Relaxed point defects in Y2GaPd (Pmma)

Each is one defect in a periodic cell, named by the atoms that it adds and removes. Nearby atoms may have rearranged, and its site needn't be the most stable one. Unless it was free, the lattice is the bulk crystal's, which may come from another functional.

One Ga vacancy (Ga11Pd12Y24, net moment 2.8 μB), relaxed in r2SCAN:
47
Lattice="8.3236 4.1345 0 -4.1618 0 10.7916 4.1618 -8.2689 10.7916" pbc="T T T"
Y 1.028 0.008 1.323
Y 3.133 1.983 3.847
Y 7.268 2.146 3.849
Y 3.165 -2.004 3.851
Ga 5.258 0.008 4.607
Ga 3.117 -4.106 6.196
Ga -1.127 0.011 6.216
Ga 3.212 -0.011 6.231
Ga 7.306 0.027 6.19
Y 1.039 -1.98 6.911
Y 5.254 -2.083 6.969
Y 5.202 2.072 6.976
Y 7.309 -4.151 9.296
Y 3.094 -4.116 9.299
Y -1.035 0.012 9.277
Y 3.139 -0.016 9.307
Y 7.307 0.01 9.306
Pd 1.045 2.043 9.847
Pd 5.178 -6.195 9.878
Pd 5.223 -2.084 9.897
Pd 9.356 -2.064 9.858
Pd 1.039 -2.047 9.855
Pd 5.203 2.079 9.891
Pd 3.088 -6.219 11.718
Pd 7.293 -6.225 11.709
Pd 3.131 -2.069 11.701
Pd 7.285 -2.067 11.71
Pd -1.023 -2.043 11.721
Pd 3.105 2.085 11.718
Y 5.198 -4.197 12.267
Y 1.04 -4.127 12.283
Y 9.345 -4.149 12.282
Y 1.058 0.004 12.278
Y 5.21 0.058 12.277
Y 3.07 -6.255 14.637
Y 3.162 -2.075 14.622
Y 7.241 -2.059 14.621
Ga 5.194 -4.225 15.361
Ga 1.038 -4.131 15.375
Ga 9.306 -4.143 15.395
Ga 5.21 0.091 15.368
Ga 3.122 -4.161 16.986
Ga 7.251 -4.157 16.973
Y 5.205 -6.293 17.693
Y 5.195 -2.064 17.714
Y 0.985 -6.188 17.751
Y 7.229 -4.143 20.063
